Relaxed structures: P42/ncm AuI(001) on P63/mmc MoTe2(0001)

3 cells of AuI(001) on 5 of MoTe2(0001), with [110] along [1-100]; the film is strained by +1.5% and −2.3% in the plane and +0.7% along its normal. The learned potential PET-MAD placed the film on the substrate, for up to three pairs of terminations. DFT then relaxed up to 6 Å on each side of the interface, with the rest of the substrate held and the rest of the film rigid, and the same atoms of each slab alone.

The interface (18 Au, 18 I, 20 Mo and 40 Te atoms), relaxed in r2SCAN+rVV10:
96
Lattice="0 6.1415 0 -8.8645 -3.0708 0 0 0 60.48" pbc="T T F"
Te -7.097 -2.047 6.814
Te -5.324 1.024 6.814
Te -1.778 1.024 6.814
Te -3.551 4.094 6.814
Te -0.005 4.094 6.814
Mo -5.326 -1.023 8.604
Mo -7.099 2.048 8.604
Mo -3.553 2.048 8.604
Mo -0.007 2.048 8.604
Mo -1.78 5.119 8.604
Te -7.098 -2.047 10.398
Te -5.325 1.024 10.398
Te -1.779 1.024 10.398
Te -3.552 4.094 10.398
Te -0.006 4.094 10.398
Te -5.319 -1.024 13.875
Te -7.092 2.047 13.875
Te -3.546 2.047 13.875
Te 0 2.047 13.875
Te -1.773 5.118 13.875
Mo -7.092 -2.047 15.671
Mo -5.319 1.024 15.671
Mo -1.773 1.024 15.671
Mo -3.546 4.094 15.671
Mo 0 4.094 15.671
Te -5.319 -1.024 17.466
Te -7.092 2.047 17.466
Te -3.546 2.047 17.466
Te 0 2.047 17.466
Te -1.773 5.118 17.466
Te -7.092 -2.047 20.995
Te -5.319 1.024 20.995
Te -1.773 1.024 20.995
Te -3.546 4.094 20.995
Te 0 4.094 20.995
Mo -5.319 -1.024 22.79
Mo -7.092 2.047 22.79
Mo -3.546 2.047 22.79
Mo 0 2.047 22.79
Mo -1.773 5.118 22.79
Te -7.092 -2.047 24.586
Te -5.319 1.024 24.586
Te -1.773 1.024 24.586
Te -3.546 4.094 24.586
Te 0 4.094 24.586
Te -5.324 -1.028 28.062
Te -7.092 2.044 28.061
Te -3.552 2.047 28.058
Te -0.002 2.048 28.058
Te -1.777 5.119 28.058
Mo -1.778 1.029 29.849
Mo -7.098 -2.051 29.855
Mo -5.32 1.02 29.856
Mo -3.549 4.093 29.853
Mo -0.002 4.096 29.851
Te -5.325 -1.035 31.645
Te -7.093 2.038 31.647
Te -3.547 2.046 31.647
Te -0.008 2.052 31.643
Te -1.775 5.128 31.637
I -7.901 -2.531 35.211
I -4.949 0.55 35.213
I -1.991 3.593 35.208
Au -6.423 0.532 37.392
Au -3.476 0.534 37.394
Au -0.51 0.531 37.392
Au -6.431 3.6 37.393
Au -3.463 3.596 37.392
Au -0.524 3.597 37.394
I -7.903 0.525 39.562
I -1.992 0.52 39.563
I -4.946 3.601 39.562
I -7.905 -2.546 42.306
I -4.95 0.524 42.306
I -1.996 3.595 42.306
Au -7.903 -1.008 44.439
Au -4.947 -1.007 44.442
Au -7.901 2.064 44.442
Au -4.948 2.063 44.439
Au -1.992 2.064 44.442
Au -1.993 5.134 44.439
I -7.909 0.526 46.574
I -1.999 0.526 46.574
I -4.954 3.597 46.574
I -7.899 -2.538 49.31
I -4.945 0.533 49.31
I -1.99 3.604 49.31
Au -6.428 0.536 51.496
Au -3.469 0.528 51.502
Au -0.518 0.536 51.496
Au -6.424 3.598 51.502
Au -3.473 3.607 51.496
Au -0.514 3.598 51.502
I -7.9 0.538 53.689
I -1.99 0.538 53.689
I -4.945 3.609 53.689

The strained slab of P42/ncm AuI(001) alone (18 Au and 18 I atoms), relaxed in r2SCAN+rVV10:
36
Lattice="0 6.1415 0 -8.8645 -3.0708 0 0 0 32" pbc="T T F"
I -7.906 -2.549 6.766
I -4.951 0.523 6.766
I -1.997 3.593 6.766
Au -6.428 0.52 8.943
Au -3.477 0.52 8.944
Au -0.518 0.519 8.943
Au -6.432 3.59 8.944
Au -3.473 3.59 8.943
Au -0.522 3.591 8.944
I -7.907 0.52 11.115
I -1.997 0.52 11.115
I -4.952 3.589 11.115
I -7.911 -2.548 13.86
I -4.957 0.523 13.86
I -2.002 3.594 13.86
Au -7.909 -1.009 15.993
Au -4.953 -1.008 15.996
Au -7.908 2.062 15.996
Au -4.954 2.062 15.993
Au -1.998 2.062 15.996
Au -1.999 5.133 15.993
I -7.915 0.525 18.128
I -2.005 0.525 18.128
I -4.96 3.595 18.128
I -7.905 -2.539 20.865
I -4.951 0.532 20.865
I -1.996 3.602 20.865
Au -6.434 0.535 23.05
Au -0.524 0.535 23.05
Au -3.479 3.606 23.05
Au -3.476 0.526 23.056
Au -6.43 3.597 23.056
Au -0.521 3.597 23.056
I -7.906 0.537 25.244
I -1.996 0.537 25.244
I -4.951 3.608 25.244
